Relaxed structures from a DFT study of an adlayer of NH3 on Al-terminated θ-CuAl2(001)

They can include metastable forms and reference structures, such as a clean host or a free molecule. Learned potentials proposed many of the starting structures, and made any amorphous part.

A slab (Al64Cu24H3N), relaxed in rev-vdW-DF2 with the first 48 atoms held:
92
Lattice="12.0884 0 0 0 12.0884 0 0 0 22.5" pbc="T T F"
Al 3.979 0.957 6
Al 10.023 0.957 6
Al 0.957 2.065 6
Al 7.001 2.065 6
Al 5.088 3.979 6
Al 11.132 3.979 6
Al 2.065 5.088 6
Al 8.11 5.088 6
Al 3.979 7.001 6
Al 10.023 7.001 6
Al 0.957 8.11 6
Al 7.001 8.11 6
Al 5.088 10.023 6
Al 11.132 10.023 6
Al 2.065 11.132 6
Al 8.11 11.132 6
Cu 0 0 7.218
Cu 6.044 0 7.218
Cu 3.022 3.022 7.218
Cu 9.066 3.022 7.218
Cu 0 6.044 7.218
Cu 6.044 6.044 7.218
Cu 3.022 9.066 7.218
Cu 9.066 9.066 7.218
Al 2.065 0.957 8.435
Al 8.11 0.957 8.435
Al 5.088 2.065 8.435
Al 11.132 2.065 8.435
Al 0.957 3.979 8.435
Al 7.001 3.979 8.435
Al 3.979 5.088 8.435
Al 10.023 5.088 8.435
Al 2.065 7.001 8.435
Al 8.11 7.001 8.435
Al 5.088 8.11 8.435
Al 11.132 8.11 8.435
Al 0.957 10.023 8.435
Al 7.001 10.023 8.435
Al 3.979 11.132 8.435
Al 10.023 11.132 8.435
Cu 0 0 9.653
Cu 6.044 0 9.653
Cu 3.022 3.022 9.653
Cu 9.066 3.022 9.653
Cu 0 6.044 9.653
Cu 6.044 6.044 9.653
Cu 3.022 9.066 9.653
Cu 9.066 9.066 9.653
Al 3.965 0.947 10.811
Al 10.005 0.947 10.806
Al 0.928 2.076 10.814
Al 5.102 3.964 10.808
Al 11.123 3.963 10.828
Al 2.07 5.101 10.821
Al 8.119 5.101 10.812
Al 3.965 6.996 10.821
Al 10.012 6.995 10.816
Al 0.939 8.127 10.815
Al 6.99 8.138 10.814
Al 5.103 10.031 10.828
Al 11.13 10.024 10.835
Al 2.071 11.143 10.816
Al 8.119 11.15 10.806
Al 7.003 2.063 10.864
Cu 6.056 0.033 12.146
Cu 2.989 3.033 12.114
Cu 9.033 3.011 12.145
Cu 12.082 6.04 12.125
Cu 6.033 6.077 12.115
Cu 3.027 9.073 12.125
Cu 9.073 9.073 12.118
Cu 12.082 12.082 12.118
Al 2.082 0.932 13.098
Al 5.063 2.132 13.085
Al 11.111 2.05 13.127
Al 0.877 3.921 13.091
Al 6.933 4.001 13.085
Al 3.947 5.119 13.102
Al 9.981 5.119 13.106
Al 2.092 6.975 13.103
Al 8.135 6.985 13.098
Al 11.164 8.137 13.108
Al 5.146 8.189 13.091
Al 0.93 9.991 13.108
Al 7.016 10.043 13.127
Al 3.947 11.174 13.106
Al 9.927 11.228 13.071
Al 8.072 0.995 13.284
N 7.747 1.325 15.306
H 7.001 2.023 15.445
H 7.471 0.454 15.776
H 8.603 1.67 15.758

A slab (Al64Cu24H3N), relaxed in rev-vdW-DF2 with the first 48 atoms held:
92
Lattice="12.0884 0 0 0 12.0884 0 0 0 22.5" pbc="T T F"
Al 3.979 0.957 6
Al 10.023 0.957 6
Al 0.957 2.065 6
Al 7.001 2.065 6
Al 5.088 3.979 6
Al 11.132 3.979 6
Al 2.065 5.088 6
Al 8.11 5.088 6
Al 3.979 7.001 6
Al 10.023 7.001 6
Al 0.957 8.11 6
Al 7.001 8.11 6
Al 5.088 10.023 6
Al 11.132 10.023 6
Al 2.065 11.132 6
Al 8.11 11.132 6
Cu 0 0 7.218
Cu 6.044 0 7.218
Cu 3.022 3.022 7.218
Cu 9.066 3.022 7.218
Cu 0 6.044 7.218
Cu 6.044 6.044 7.218
Cu 3.022 9.066 7.218
Cu 9.066 9.066 7.218
Al 2.065 0.957 8.435
Al 8.11 0.957 8.435
Al 5.088 2.065 8.435
Al 11.132 2.065 8.435
Al 0.957 3.979 8.435
Al 7.001 3.979 8.435
Al 3.979 5.088 8.435
Al 10.023 5.088 8.435
Al 2.065 7.001 8.435
Al 8.11 7.001 8.435
Al 5.088 8.11 8.435
Al 11.132 8.11 8.435
Al 0.957 10.023 8.435
Al 7.001 10.023 8.435
Al 3.979 11.132 8.435
Al 10.023 11.132 8.435
Cu 0 0 9.653
Cu 6.044 0 9.653
Cu 3.022 3.022 9.653
Cu 9.066 3.022 9.653
Cu 0 6.044 9.653
Cu 6.044 6.044 9.653
Cu 3.022 9.066 9.653
Cu 9.066 9.066 9.653
Al 3.967 0.951 10.816
Al 10.009 0.952 10.821
Al 0.946 2.094 10.814
Al 6.983 2.083 10.815
Al 5.086 3.98 10.836
Al 11.147 3.987 10.828
Al 2.075 5.106 10.806
Al 8.116 5.099 10.816
Al 3.96 6.991 10.806
Al 10.01 6.991 10.812
Al 6.973 8.12 10.814
Al 5.079 10.008 10.828
Al 11.146 10.009 10.808
Al 2.075 11.145 10.811
Al 8.114 11.145 10.821
Al 0.959 8.107 10.864
Cu 12.077 0.034 12.114
Cu 3.029 3.029 12.119
Cu 9.071 3.029 12.125
Cu 6.038 6.037 12.118
Cu 0.012 6.078 12.146
Cu 2.989 9.055 12.145
Cu 9.034 9.077 12.115
Cu 6.038 12.084 12.125
Al 2.091 0.94 13.098
Al 8.136 0.93 13.102
Al 5.119 2.092 13.108
Al 11.19 2.145 13.092
Al 6.973 3.947 13.108
Al 0.972 4 13.127
Al 9.992 5.13 13.106
Al 3.883 5.183 13.071
Al 8.126 6.975 13.098
Al 5.068 8.095 13.126
Al 11.109 8.177 13.085
Al 0.89 10.047 13.084
Al 6.922 9.965 13.092
Al 3.936 11.163 13.106
Al 9.992 11.163 13.102
Al 2.028 7.039 13.284
N 1.706 7.374 15.306
H 0.996 8.11 15.443
H 1.381 6.518 15.77
H 2.575 7.672 15.765

A slab (Al64Cu24H12N4), relaxed in rev-vdW-DF2 with the first 48 atoms held:
104
Lattice="12.0884 0 0 0 12.0884 0 0 0 22.5" pbc="T T F"
Al 3.979 0.957 6
Al 10.023 0.957 6
Al 0.957 2.065 6
Al 7.001 2.065 6
Al 5.088 3.979 6
Al 11.132 3.979 6
Al 2.065 5.088 6
Al 8.11 5.088 6
Al 3.979 7.001 6
Al 10.023 7.001 6
Al 0.957 8.11 6
Al 7.001 8.11 6
Al 5.088 10.023 6
Al 11.132 10.023 6
Al 2.065 11.132 6
Al 8.11 11.132 6
Cu 0 0 7.218
Cu 6.044 0 7.218
Cu 3.022 3.022 7.218
Cu 9.066 3.022 7.218
Cu 0 6.044 7.218
Cu 6.044 6.044 7.218
Cu 3.022 9.066 7.218
Cu 9.066 9.066 7.218
Al 2.065 0.957 8.435
Al 8.11 0.957 8.435
Al 5.088 2.065 8.435
Al 11.132 2.065 8.435
Al 0.957 3.979 8.435
Al 7.001 3.979 8.435
Al 3.979 5.088 8.435
Al 10.023 5.088 8.435
Al 2.065 7.001 8.435
Al 8.11 7.001 8.435
Al 5.088 8.11 8.435
Al 11.132 8.11 8.435
Al 0.957 10.023 8.435
Al 7.001 10.023 8.435
Al 3.979 11.132 8.435
Al 10.023 11.132 8.435
Cu 0 0 9.653
Cu 6.044 0 9.653
Cu 3.022 3.022 9.653
Cu 9.066 3.022 9.653
Cu 0 6.044 9.653
Cu 6.044 6.044 9.653
Cu 3.022 9.066 9.653
Cu 9.066 9.066 9.653
Al 3.958 0.974 10.824
Al 10.038 0.965 10.848
Al 0.922 2.092 10.802
Al 5.108 3.996 10.824
Al 11.117 3.988 10.848
Al 8.144 5.114 10.802
Al 3.958 7.018 10.824
Al 10.038 7.01 10.848
Al 0.922 8.136 10.802
Al 5.108 10.04 10.824
Al 11.117 10.031 10.847
Al 8.144 11.158 10.802
Al 7.013 2.092 10.86
Al 2.054 5.114 10.86
Al 7.013 8.136 10.861
Al 2.054 11.158 10.86
Cu 6.068 0.082 12.125
Cu 9.057 3.008 12.127
Cu 2.999 3.104 12.125
Cu 0.009 6.03 12.127
Cu 6.067 6.126 12.125
Cu 2.998 9.148 12.125
Cu 9.057 9.052 12.127
Cu 0.01 12.074 12.127
Al 2.057 1.047 13.12
Al 11.186 2.107 13.128
Al 5.103 2.205 13.082
Al 7.011 4.069 13.12
Al 9.969 5.128 13.129
Al 3.964 5.227 13.083
Al 2.056 7.091 13.12
Al 11.185 8.15 13.13
Al 5.101 8.249 13.083
Al 7.009 10.112 13.119
Al 9.97 11.172 13.127
Al 3.965 11.272 13.082
Al 8.123 0.971 13.241
Al 0.945 3.993 13.243
Al 8.122 7.015 13.244
Al 0.944 10.037 13.243
N 7.784 1.344 15.254
N 1.283 4.368 15.255
N 7.779 7.389 15.255
N 1.288 10.409 15.254
H 7.07 2.085 15.36
H 2 5.105 15.361
H 7.069 8.133 15.359
H 1.997 11.155 15.358
H 7.455 0.491 15.722
H 8.654 1.649 15.706
H 1.606 3.514 15.725
H 0.413 4.679 15.705
H 7.447 6.537 15.723
H 8.65 7.691 15.709
H 1.625 9.558 15.72
H 0.418 10.708 15.711

A slab (Al64Cu24H12N4), relaxed in rev-vdW-DF2 with the first 48 atoms held:
104
Lattice="12.0884 0 0 0 12.0884 0 0 0 22.5" pbc="T T F"
Al 3.979 0.957 6
Al 10.023 0.957 6
Al 0.957 2.065 6
Al 7.001 2.065 6
Al 5.088 3.979 6
Al 11.132 3.979 6
Al 2.065 5.088 6
Al 8.11 5.088 6
Al 3.979 7.001 6
Al 10.023 7.001 6
Al 0.957 8.11 6
Al 7.001 8.11 6
Al 5.088 10.023 6
Al 11.132 10.023 6
Al 2.065 11.132 6
Al 8.11 11.132 6
Cu 0 0 7.218
Cu 6.044 0 7.218
Cu 3.022 3.022 7.218
Cu 9.066 3.022 7.218
Cu 0 6.044 7.218
Cu 6.044 6.044 7.218
Cu 3.022 9.066 7.218
Cu 9.066 9.066 7.218
Al 2.065 0.957 8.435
Al 8.11 0.957 8.435
Al 5.088 2.065 8.435
Al 11.132 2.065 8.435
Al 0.957 3.979 8.435
Al 7.001 3.979 8.435
Al 3.979 5.088 8.435
Al 10.023 5.088 8.435
Al 2.065 7.001 8.435
Al 8.11 7.001 8.435
Al 5.088 8.11 8.435
Al 11.132 8.11 8.435
Al 0.957 10.023 8.435
Al 7.001 10.023 8.435
Al 3.979 11.132 8.435
Al 10.023 11.132 8.435
Cu 0 0 9.653
Cu 6.044 0 9.653
Cu 3.022 3.022 9.653
Cu 9.066 3.022 9.653
Cu 0 6.044 9.653
Cu 6.044 6.044 9.653
Cu 3.022 9.066 9.653
Cu 9.066 9.066 9.653
Al 3.958 0.975 10.824
Al 10.038 0.965 10.848
Al 0.923 2.092 10.803
Al 5.108 3.997 10.824
Al 11.117 3.987 10.848
Al 8.143 5.114 10.803
Al 3.959 7.019 10.825
Al 10.038 7.009 10.848
Al 0.923 8.136 10.803
Al 5.108 10.041 10.824
Al 11.117 10.031 10.848
Al 8.143 11.158 10.803
Al 7.012 2.092 10.86
Al 2.054 5.114 10.86
Al 7.012 8.137 10.86
Al 2.054 11.158 10.861
Cu 6.067 0.082 12.125
Cu 9.056 3.009 12.127
Cu 2.999 3.104 12.125
Cu 0.01 6.031 12.126
Cu 6.067 6.127 12.125
Cu 2.999 9.148 12.125
Cu 9.056 9.053 12.127
Cu 0.01 12.075 12.127
Al 2.056 1.047 13.121
Al 11.184 2.106 13.128
Al 5.102 2.205 13.083
Al 7.009 4.069 13.12
Al 9.971 5.128 13.128
Al 3.965 5.227 13.083
Al 2.057 7.09 13.12
Al 11.184 8.149 13.129
Al 5.104 8.251 13.082
Al 7.011 10.115 13.122
Al 9.97 11.172 13.128
Al 3.963 11.272 13.083
Al 8.123 0.971 13.242
Al 0.944 3.993 13.242
Al 8.123 7.015 13.242
Al 0.943 10.036 13.242
N 7.784 1.347 15.253
N 1.283 4.368 15.253
N 7.775 7.383 15.253
N 1.286 10.408 15.253
H 7.075 2.093 15.358
H 1.998 5.107 15.359
H 7.09 8.151 15.358
H 1.984 11.164 15.358
H 7.449 0.496 15.722
H 8.656 1.646 15.705
H 1.609 3.515 15.723
H 0.413 4.677 15.703
H 7.406 6.54 15.71
H 8.652 7.649 15.719
H 1.637 9.561 15.716
H 0.412 10.693 15.712

A slab (Al64Cu24H12N4), relaxed in rev-vdW-DF2 with the first 48 atoms held:
104
Lattice="12.0884 0 0 0 12.0884 0 0 0 22.5" pbc="T T F"
Al 3.979 0.957 6
Al 10.023 0.957 6
Al 0.957 2.065 6
Al 7.001 2.065 6
Al 5.088 3.979 6
Al 11.132 3.979 6
Al 2.065 5.088 6
Al 8.11 5.088 6
Al 3.979 7.001 6
Al 10.023 7.001 6
Al 0.957 8.11 6
Al 7.001 8.11 6
Al 5.088 10.023 6
Al 11.132 10.023 6
Al 2.065 11.132 6
Al 8.11 11.132 6
Cu 0 0 7.218
Cu 6.044 0 7.218
Cu 3.022 3.022 7.218
Cu 9.066 3.022 7.218
Cu 0 6.044 7.218
Cu 6.044 6.044 7.218
Cu 3.022 9.066 7.218
Cu 9.066 9.066 7.218
Al 2.065 0.957 8.435
Al 8.11 0.957 8.435
Al 5.088 2.065 8.435
Al 11.132 2.065 8.435
Al 0.957 3.979 8.435
Al 7.001 3.979 8.435
Al 3.979 5.088 8.435
Al 10.023 5.088 8.435
Al 2.065 7.001 8.435
Al 8.11 7.001 8.435
Al 5.088 8.11 8.435
Al 11.132 8.11 8.435
Al 0.957 10.023 8.435
Al 7.001 10.023 8.435
Al 3.979 11.132 8.435
Al 10.023 11.132 8.435
Cu 0 0 9.653
Cu 6.044 0 9.653
Cu 3.022 3.022 9.653
Cu 9.066 3.022 9.653
Cu 0 6.044 9.653
Cu 6.044 6.044 9.653
Cu 3.022 9.066 9.653
Cu 9.066 9.066 9.653
Al 3.957 0.959 10.811
Al 10.001 0.959 10.811
Al 2.063 5.109 10.812
Al 8.107 5.109 10.812
Al 3.956 7.003 10.811
Al 10.001 7.003 10.811
Al 2.063 11.154 10.812
Al 8.107 11.154 10.812
Al 0.929 2.093 10.858
Al 6.973 2.093 10.858
Al 5.066 3.999 10.854
Al 11.111 3.999 10.854
Al 0.929 8.137 10.858
Al 6.973 8.137 10.858
Al 5.067 10.044 10.854
Al 11.111 10.043 10.854
Cu 6.033 0.058 12.125
Cu 12.077 0.058 12.125
Cu 2.963 3.034 12.125
Cu 9.008 3.034 12.125
Cu 6.032 6.102 12.125
Cu 12.077 6.102 12.125
Cu 2.963 9.078 12.125
Cu 9.007 9.078 12.125
Al 5.035 2.135 13.113
Al 11.081 2.136 13.112
Al 0.885 4.029 13.112
Al 6.928 4.027 13.111
Al 3.885 5.181 13.101
Al 9.929 5.182 13.101
Al 5.037 8.18 13.112
Al 11.079 8.179 13.113
Al 0.884 10.071 13.111
Al 6.929 10.072 13.112
Al 3.885 11.226 13.101
Al 9.929 11.226 13.101
Al 2.025 0.997 13.247
Al 8.069 0.997 13.247
Al 2.025 7.041 13.247
Al 8.069 7.041 13.247
N 1.685 1.327 15.266
N 7.734 1.331 15.266
N 1.69 7.376 15.266
N 7.729 7.371 15.266
H 6.989 2.038 15.388
H 0.965 2.058 15.388
H 0.947 8.084 15.388
H 7.006 8.1 15.388
H 1.363 0.46 15.714
H 7.448 0.458 15.724
H 2.553 1.628 15.725
H 8.594 1.669 15.715
H 1.401 6.503 15.724
H 7.411 6.503 15.715
H 2.551 7.71 15.716
H 8.596 7.676 15.725

A slab (Al64Cu24H12N4), relaxed in rev-vdW-DF2 with the first 48 atoms held:
104
Lattice="12.0884 0 0 0 12.0884 0 0 0 22.5" pbc="T T F"
Al 3.979 0.957 6
Al 10.023 0.957 6
Al 0.957 2.065 6
Al 7.001 2.065 6
Al 5.088 3.979 6
Al 11.132 3.979 6
Al 2.065 5.088 6
Al 8.11 5.088 6
Al 3.979 7.001 6
Al 10.023 7.001 6
Al 0.957 8.11 6
Al 7.001 8.11 6
Al 5.088 10.023 6
Al 11.132 10.023 6
Al 2.065 11.132 6
Al 8.11 11.132 6
Cu 0 0 7.218
Cu 6.044 0 7.218
Cu 3.022 3.022 7.218
Cu 9.066 3.022 7.218
Cu 0 6.044 7.218
Cu 6.044 6.044 7.218
Cu 3.022 9.066 7.218
Cu 9.066 9.066 7.218
Al 2.065 0.957 8.435
Al 8.11 0.957 8.435
Al 5.088 2.065 8.435
Al 11.132 2.065 8.435
Al 0.957 3.979 8.435
Al 7.001 3.979 8.435
Al 3.979 5.088 8.435
Al 10.023 5.088 8.435
Al 2.065 7.001 8.435
Al 8.11 7.001 8.435
Al 5.088 8.11 8.435
Al 11.132 8.11 8.435
Al 0.957 10.023 8.435
Al 7.001 10.023 8.435
Al 3.979 11.132 8.435
Al 10.023 11.132 8.435
Cu 0 0 9.653
Cu 6.044 0 9.653
Cu 3.022 3.022 9.653
Cu 9.066 3.022 9.653
Cu 0 6.044 9.653
Cu 6.044 6.044 9.653
Cu 3.022 9.066 9.653
Cu 9.066 9.066 9.653
Al 3.957 0.959 10.812
Al 10.001 0.959 10.812
Al 2.063 5.11 10.812
Al 8.107 5.11 10.812
Al 3.957 7.003 10.812
Al 10.001 7.003 10.812
Al 2.063 11.154 10.812
Al 8.107 11.154 10.812
Al 0.929 2.093 10.858
Al 6.973 2.093 10.858
Al 5.067 4 10.854
Al 11.111 3.999 10.854
Al 0.929 8.137 10.858
Al 6.973 8.137 10.858
Al 5.067 10.044 10.854
Al 11.111 10.044 10.854
Cu 6.033 0.058 12.125
Cu 12.077 0.058 12.125
Cu 2.964 3.034 12.125
Cu 9.008 3.034 12.125
Cu 6.033 6.103 12.125
Cu 12.077 6.102 12.125
Cu 2.964 9.078 12.126
Cu 9.008 9.078 12.125
Al 5.037 2.137 13.112
Al 11.081 2.136 13.112
Al 0.885 4.028 13.111
Al 6.93 4.029 13.112
Al 3.885 5.181 13.101
Al 9.929 5.181 13.101
Al 5.037 8.18 13.113
Al 11.083 8.182 13.111
Al 0.887 10.074 13.113
Al 6.929 10.073 13.111
Al 3.885 11.226 13.101
Al 9.929 11.226 13.101
Al 2.025 0.997 13.247
Al 8.069 0.997 13.247
Al 2.025 7.041 13.247
Al 8.069 7.041 13.247
N 1.694 1.335 15.266
N 7.735 1.333 15.266
N 1.684 7.369 15.266
N 7.737 7.378 15.266
H 0.957 2.051 15.388
H 7.009 2.059 15.388
H 0.976 8.113 15.388
H 7.005 8.098 15.388
H 1.398 0.466 15.725
H 7.423 0.466 15.72
H 8.602 1.644 15.719
H 2.558 1.663 15.714
H 1.344 6.507 15.709
H 7.434 6.509 15.723
H 2.555 7.653 15.73
H 8.602 7.699 15.716

A slab (Al64Cu24H18N6), relaxed in rev-vdW-DF2 with the first 48 atoms held:
112
Lattice="12.0884 0 0 0 12.0884 0 0 0 22.5" pbc="T T F"
Al 3.979 0.957 6
Al 10.023 0.957 6
Al 0.957 2.065 6
Al 7.001 2.065 6
Al 5.088 3.979 6
Al 11.132 3.979 6
Al 2.065 5.088 6
Al 8.11 5.088 6
Al 3.979 7.001 6
Al 10.023 7.001 6
Al 0.957 8.11 6
Al 7.001 8.11 6
Al 5.088 10.023 6
Al 11.132 10.023 6
Al 2.065 11.132 6
Al 8.11 11.132 6
Cu 0 0 7.218
Cu 6.044 0 7.218
Cu 3.022 3.022 7.218
Cu 9.066 3.022 7.218
Cu 0 6.044 7.218
Cu 6.044 6.044 7.218
Cu 3.022 9.066 7.218
Cu 9.066 9.066 7.218
Al 2.065 0.957 8.435
Al 8.11 0.957 8.435
Al 5.088 2.065 8.435
Al 11.132 2.065 8.435
Al 0.957 3.979 8.435
Al 7.001 3.979 8.435
Al 3.979 5.088 8.435
Al 10.023 5.088 8.435
Al 2.065 7.001 8.435
Al 8.11 7.001 8.435
Al 5.088 8.11 8.435
Al 11.132 8.11 8.435
Al 0.957 10.023 8.435
Al 7.001 10.023 8.435
Al 3.979 11.132 8.435
Al 10.023 11.132 8.435
Cu 0 0 9.653
Cu 6.044 0 9.653
Cu 3.022 3.022 9.653
Cu 9.066 3.022 9.653
Cu 0 6.044 9.653
Cu 6.044 6.044 9.653
Cu 3.022 9.066 9.653
Cu 9.066 9.066 9.653
Al 3.964 0.972 10.834
Al 10.046 0.955 10.839
Al 0.966 2.065 10.826
Al 11.152 3.966 10.833
Al 2.069 5.115 10.843
Al 8.143 5.106 10.789
Al 3.964 7.016 10.834
Al 10.046 6.999 10.839
Al 0.966 8.109 10.826
Al 11.152 10.01 10.833
Al 2.069 11.159 10.843
Al 8.143 11.15 10.789
Al 6.997 2.084 10.859
Al 5.098 4.003 10.88
Al 6.997 8.128 10.859
Al 5.098 10.047 10.88
Cu 6.055 0.033 12.141
Cu 9.089 2.982 12.104
Cu 3.029 3.111 12.149
Cu 0.02 6.024 12.111
Cu 6.055 6.077 12.141
Cu 9.089 9.026 12.104
Cu 3.029 9.155 12.149
Cu 0.02 12.068 12.111
Al 2.104 1.009 13.131
Al 5.123 2.133 13.106
Al 11.229 2.102 13.107
Al 7.086 4.027 13.109
Al 9.967 5.118 13.088
Al 2.104 7.053 13.131
Al 11.228 8.146 13.107
Al 5.123 8.177 13.107
Al 7.086 10.071 13.108
Al 9.967 11.162 13.089
Al 8.122 0.956 13.223
Al 0.977 4.016 13.232
Al 3.985 5.169 13.226
Al 8.122 7 13.223
Al 0.977 10.061 13.232
Al 3.984 11.213 13.226
N 7.943 1.379 15.248
N 4.476 4.875 15.249
N 7.942 7.422 15.248
N 4.477 10.921 15.249
N 0.977 4.467 15.276
H 5.442 4.497 15.276
N 0.977 10.512 15.276
H 5.441 10.537 15.275
H 7.142 2.012 15.417
H 7.142 8.056 15.417
H 12.078 4.639 15.515
H 1.512 5.328 15.483
H 12.078 10.684 15.515
H 1.511 11.373 15.482
H 8.805 1.848 15.556
H 8.804 7.892 15.557
H 3.88 4.201 15.745
H 4.441 5.78 15.738
H 3.877 10.252 15.748
H 4.447 11.827 15.735
H 7.833 0.514 15.791
H 7.832 6.558 15.791
H 1.307 3.687 15.859
H 1.307 9.732 15.859

A slab (Al64Cu24H18N6), relaxed in rev-vdW-DF2 with the first 48 atoms held:
112
Lattice="12.0884 0 0 0 12.0884 0 0 0 22.5" pbc="T T F"
Al 3.979 0.957 6
Al 10.023 0.957 6
Al 0.957 2.065 6
Al 7.001 2.065 6
Al 5.088 3.979 6
Al 11.132 3.979 6
Al 2.065 5.088 6
Al 8.11 5.088 6
Al 3.979 7.001 6
Al 10.023 7.001 6
Al 0.957 8.11 6
Al 7.001 8.11 6
Al 5.088 10.023 6
Al 11.132 10.023 6
Al 2.065 11.132 6
Al 8.11 11.132 6
Cu 0 0 7.218
Cu 6.044 0 7.218
Cu 3.022 3.022 7.218
Cu 9.066 3.022 7.218
Cu 0 6.044 7.218
Cu 6.044 6.044 7.218
Cu 3.022 9.066 7.218
Cu 9.066 9.066 7.218
Al 2.065 0.957 8.435
Al 8.11 0.957 8.435
Al 5.088 2.065 8.435
Al 11.132 2.065 8.435
Al 0.957 3.979 8.435
Al 7.001 3.979 8.435
Al 3.979 5.088 8.435
Al 10.023 5.088 8.435
Al 2.065 7.001 8.435
Al 8.11 7.001 8.435
Al 5.088 8.11 8.435
Al 11.132 8.11 8.435
Al 0.957 10.023 8.435
Al 7.001 10.023 8.435
Al 3.979 11.132 8.435
Al 10.023 11.132 8.435
Cu 0 0 9.653
Cu 6.044 0 9.653
Cu 3.022 3.022 9.653
Cu 9.066 3.022 9.653
Cu 0 6.044 9.653
Cu 6.044 6.044 9.653
Cu 3.022 9.066 9.653
Cu 9.066 9.066 9.653
Al 3.964 0.972 10.834
Al 10.046 0.955 10.839
Al 0.966 2.065 10.826
Al 11.152 3.966 10.833
Al 2.069 5.115 10.843
Al 8.143 5.106 10.79
Al 3.964 7.016 10.834
Al 10.046 6.999 10.839
Al 0.966 8.109 10.826
Al 11.152 10.01 10.833
Al 8.143 11.15 10.79
Al 2.069 11.159 10.844
Al 6.997 2.084 10.859
Al 5.098 4.003 10.88
Al 6.997 8.128 10.859
Al 5.098 10.047 10.88
Cu 6.055 0.032 12.141
Cu 9.089 2.982 12.104
Cu 3.028 3.11 12.149
Cu 0.02 6.024 12.111
Cu 6.055 6.076 12.141
Cu 9.089 9.026 12.104
Cu 3.029 9.154 12.148
Cu 0.02 12.068 12.111
Al 2.105 1.008 13.131
Al 5.122 2.132 13.107
Al 11.228 2.102 13.107
Al 7.085 4.026 13.108
Al 9.967 5.118 13.089
Al 2.104 7.053 13.132
Al 11.228 8.146 13.107
Al 5.123 8.177 13.106
Al 7.086 10.071 13.11
Al 9.968 11.162 13.089
Al 8.123 0.956 13.223
Al 0.976 4.016 13.232
Al 3.984 5.169 13.225
Al 8.122 7 13.223
Al 0.977 10.06 13.232
Al 3.986 11.212 13.226
N 7.942 1.379 15.247
N 4.475 4.874 15.249
N 7.941 7.422 15.248
N 0.976 4.467 15.276
H 5.441 4.496 15.275
N 0.979 10.511 15.277
H 5.449 10.565 15.28
N 4.472 10.913 15.25
H 7.142 2.013 15.416
H 7.143 8.058 15.416
H 12.077 4.64 15.514
H 1.512 5.327 15.483
H 12.08 10.681 15.517
H 1.513 11.372 15.483
H 8.804 1.849 15.556
H 8.804 7.889 15.558
H 3.879 4.2 15.744
H 4.44 5.779 15.738
H 3.894 10.212 15.73
H 7.832 0.515 15.792
H 7.828 6.558 15.791
H 4.404 11.809 15.751
H 1.306 3.687 15.859
H 1.311 9.731 15.859

A slab (Al64Cu24H18N6), relaxed in rev-vdW-DF2 with the first 48 atoms held:
112
Lattice="12.0884 0 0 0 12.0884 0 0 0 22.5" pbc="T T F"
Al 3.979 0.957 6
Al 10.023 0.957 6
Al 0.957 2.065 6
Al 7.001 2.065 6
Al 5.088 3.979 6
Al 11.132 3.979 6
Al 2.065 5.088 6
Al 8.11 5.088 6
Al 3.979 7.001 6
Al 10.023 7.001 6
Al 0.957 8.11 6
Al 7.001 8.11 6
Al 5.088 10.023 6
Al 11.132 10.023 6
Al 2.065 11.132 6
Al 8.11 11.132 6
Cu 0 0 7.218
Cu 6.044 0 7.218
Cu 3.022 3.022 7.218
Cu 9.066 3.022 7.218
Cu 0 6.044 7.218
Cu 6.044 6.044 7.218
Cu 3.022 9.066 7.218
Cu 9.066 9.066 7.218
Al 2.065 0.957 8.435
Al 8.11 0.957 8.435
Al 5.088 2.065 8.435
Al 11.132 2.065 8.435
Al 0.957 3.979 8.435
Al 7.001 3.979 8.435
Al 3.979 5.088 8.435
Al 10.023 5.088 8.435
Al 2.065 7.001 8.435
Al 8.11 7.001 8.435
Al 5.088 8.11 8.435
Al 11.132 8.11 8.435
Al 0.957 10.023 8.435
Al 7.001 10.023 8.435
Al 3.979 11.132 8.435
Al 10.023 11.132 8.435
Cu 0 0 9.653
Cu 6.044 0 9.653
Cu 3.022 3.022 9.653
Cu 9.066 3.022 9.653
Cu 0 6.044 9.653
Cu 6.044 6.044 9.653
Cu 3.022 9.066 9.653
Cu 9.066 9.066 9.653
Al 10.027 0.943 10.822
Al 3.974 0.974 10.834
Al 0.957 2.043 10.846
Al 11.148 3.938 10.837
Al 2.068 5.093 10.848
Al 8.136 5.097 10.787
Al 3.975 6.997 10.825
Al 10.033 6.989 10.821
Al 0.964 8.107 10.823
Al 8.124 11.139 10.804
Al 2.088 11.162 10.8
Al 7.008 2.063 10.877
Al 5.1 3.988 10.867
Al 7.026 8.136 10.867
Al 5.131 10.044 10.866
Al 11.131 10.019 10.877
Cu 6.051 0.029 12.148
Cu 9.072 2.977 12.101
Cu 0.026 5.99 12.107
Cu 6.059 6.076 12.137
Cu 3.09 9.11 12.108
Cu 9.114 9.05 12.146
Cu 12.08 12.04 12.111
Cu 3.008 3.075 12.155
Al 2.074 0.935 13.137
Al 5.103 2.124 13.105
Al 7.064 4.022 13.098
Al 9.957 5.114 13.073
Al 2.15 7.001 13.091
Al 11.213 8.046 13.126
Al 5.22 8.23 13.059
Al 1.001 9.961 13.072
Al 8.157 0.923 13.248
Al 11.145 2.022 13.154
Al 0.922 3.936 13.207
Al 4.004 5.122 13.228
Al 8.125 7.006 13.226
Al 7.182 10.184 13.246
Al 3.975 11.179 13.223
Al 10.019 11.139 13.255
N 7.83 1.44 15.248
N 0.957 4.434 15.241
N 4.255 10.8 15.245
N 10.565 10.802 15.249
H 7.071 2.145 15.302
H 5.434 4.46 15.299
N 4.485 4.879 15.262
N 7.908 7.345 15.262
H 11.217 9.997 15.298
H 1.496 5.3 15.409
H 7.282 8.152 15.436
H 5.147 10.296 15.395
H 12.064 4.611 15.499
H 8.687 1.851 15.642
H 3.484 10.217 15.595
H 11.047 11.633 15.616
H 4.491 5.803 15.713
H 7.537 6.507 15.729
H 8.837 7.539 15.656
H 7.569 0.614 15.802
H 1.304 3.67 15.835
H 3.86 4.257 15.789
H 9.742 10.609 15.833
H 4.26 11.684 15.768
